Relaxed structures: CsMgF3

A uniaxial stress strained CsMgF3 along [111]. Positive strain is tensile. Indices refer to the conventional cell of the ordered crystal (Pm-3m). The atoms and the rest of the lattice relaxed, so that the only stress is the imposed one.

CsMgF3 (Pm-3m), relaxed in PBE+D3(BJ) (VASP):
{"group": "Pm-3m", "cell": {"a": 4.212}, "sites": [["Cs", "1a", 0, 0, 0], ["F", "3c", 0, 0.5, 0.5], ["Mg", "1b", 0.5, 0.5, 0.5]]}

CsMgF3 (Pm-3m), relaxed in PBE (SIESTA):
{"group": "Pm-3m", "cell": {"a": 4.262}, "sites": [["Cs", "1a", 0, 0, 0], ["F", "3c", 0, 0.5, 0.5], ["Mg", "1b", 0.5, 0.5, 0.5]]}

CsMgF3 (Pm-3m), -3% uniaxial strain along [111], relaxed in PBEsol (GPAW):
{"group": "R-3m", "cell": {"a": 5.953, "c": 7.025}, "sites": [["Cs", "3a", 0, 0, 0], ["F", "9e", 0, 0.5, 0], ["Mg", "3b", 0, 0, 0.5]]}

CsMgF3 (Pm-3m), -3% uniaxial strain along [111], relaxed in PBE+D3(BJ) (VASP):
{"group": "R-3m", "cell": {"a": 5.995, "c": 7.076}, "sites": [["Cs", "3a", 0, 0, 0], ["F", "9e", 0, 0.5, 0], ["Mg", "3b", 0, 0, 0.5]]}

CsMgF3 (Pm-3m), -3% uniaxial strain along [111], relaxed in PBE (SIESTA):
{"group": "R-3m", "cell": {"a": 6.068, "c": 7.16}, "sites": [["Cs", "3a", 0, 0, 0], ["F", "9e", 0, 0.5, 0], ["Mg", "3b", 0, 0, 0.5]]}

CsMgF3 (Pm-3m), -1.5% uniaxial strain along [111], relaxed in PBEsol (GPAW):
{"group": "R-3m", "cell": {"a": 5.933, "c": 7.133}, "sites": [["Cs", "3a", 0, 0, 0], ["F", "9e", 0, 0.5, 0], ["Mg", "3b", 0, 0, 0.5]]}

CsMgF3 (Pm-3m), -1.5% uniaxial strain along [111], relaxed in PBE+D3(BJ) (VASP):
{"group": "R-3m", "cell": {"a": 5.975, "c": 7.185}, "sites": [["Cs", "3a", 0, 0, 0], ["F", "9e", 0, 0.5, 0], ["Mg", "3b", 0, 0, 0.5]]}

CsMgF3 (Pm-3m), -1.5% uniaxial strain along [111], relaxed in PBE (SIESTA):
{"group": "R-3m", "cell": {"a": 6.046, "c": 7.27}, "sites": [["Cs", "3a", 0, 0, 0], ["F", "9e", 0, 0.5, 0], ["Mg", "3b", 0, 0, 0.5]]}

CsMgF3 (Pm-3m), +1.5% uniaxial strain along [111], relaxed in PBEsol (GPAW):
{"group": "R-3m", "cell": {"a": 5.895, "c": 7.351}, "sites": [["Cs", "3a", 0, 0, 0], ["F", "9e", 0, 0.5, 0], ["Mg", "3b", 0, 0, 0.5]]}

CsMgF3 (Pm-3m), +1.5% uniaxial strain along [111], relaxed in PBE+D3(BJ) (VASP):
{"group": "R-3m", "cell": {"a": 5.939, "c": 7.404}, "sites": [["Cs", "3a", 0, 0, 0], ["F", "9e", 0, 0.5, 0], ["Mg", "3b", 0, 0, 0.5]]}

CsMgF3 (Pm-3m), +1.5% uniaxial strain along [111], relaxed in PBE (SIESTA):
{"group": "R-3m", "cell": {"a": 6.01, "c": 7.492}, "sites": [["Cs", "3a", 0, 0, 0], ["F", "9e", 0, 0.5, 0], ["Mg", "3b", 0, 0, 0.5]]}

CsMgF3 (Pm-3m), +3% uniaxial strain along [111], relaxed in PBEsol (GPAW):
{"group": "R-3m", "cell": {"a": 5.879, "c": 7.459}, "sites": [["Cs", "3a", 0, 0, 0], ["F", "9e", 0, 0.5, 0], ["Mg", "3b", 0, 0, 0.5]]}

CsMgF3 (Pm-3m), +3% uniaxial strain along [111], relaxed in PBE+D3(BJ) (VASP):
{"group": "R-3m", "cell": {"a": 5.924, "c": 7.514}, "sites": [["Cs", "3a", 0, 0, 0], ["F", "9e", 0, 0.5, 0], ["Mg", "3b", 0, 0, 0.5]]}

CsMgF3 (Pm-3m), +3% uniaxial strain along [111], relaxed in PBE (SIESTA):
{"group": "R-3m", "cell": {"a": 5.996, "c": 7.602}, "sites": [["Cs", "3a", 0, 0, 0], ["F", "9e", 0, 0.5, 0], ["Mg", "3b", 0, 0, 0.5]]}

CsMgF3 (Pm-3m), +3% uniaxial strain along [111], other dimensions held, relaxed in PBEsol (GPAW):
{"group": "R-3m", "cell": {"a": 5.913, "c": 7.459}, "sites": [["Cs", "3a", 0, 0, 0], ["F", "9e", 0, 0.5, 0], ["Mg", "3b", 0, 0, 0.5]]}

CsMgF3 (Pm-3m), +3% uniaxial strain along [111], other dimensions held, relaxed in PBE+D3(BJ) (VASP):
{"group": "R-3m", "cell": {"a": 5.956, "c": 7.514}, "sites": [["Cs", "3a", 0, 0, 0], ["F", "9e", 0, 0.5, 0], ["Mg", "3b", 0, 0, 0.5]]}

CsMgF3 (Pm-3m), +3% uniaxial strain along [111], other dimensions held, relaxed in PBE (SIESTA):
{"group": "R-3m", "cell": {"a": 6.027, "c": 7.602}, "sites": [["Cs", "3a", 0, 0, 0], ["F", "9e", 0, 0.5, 0], ["Mg", "3b", 0, 0, 0.5]]}
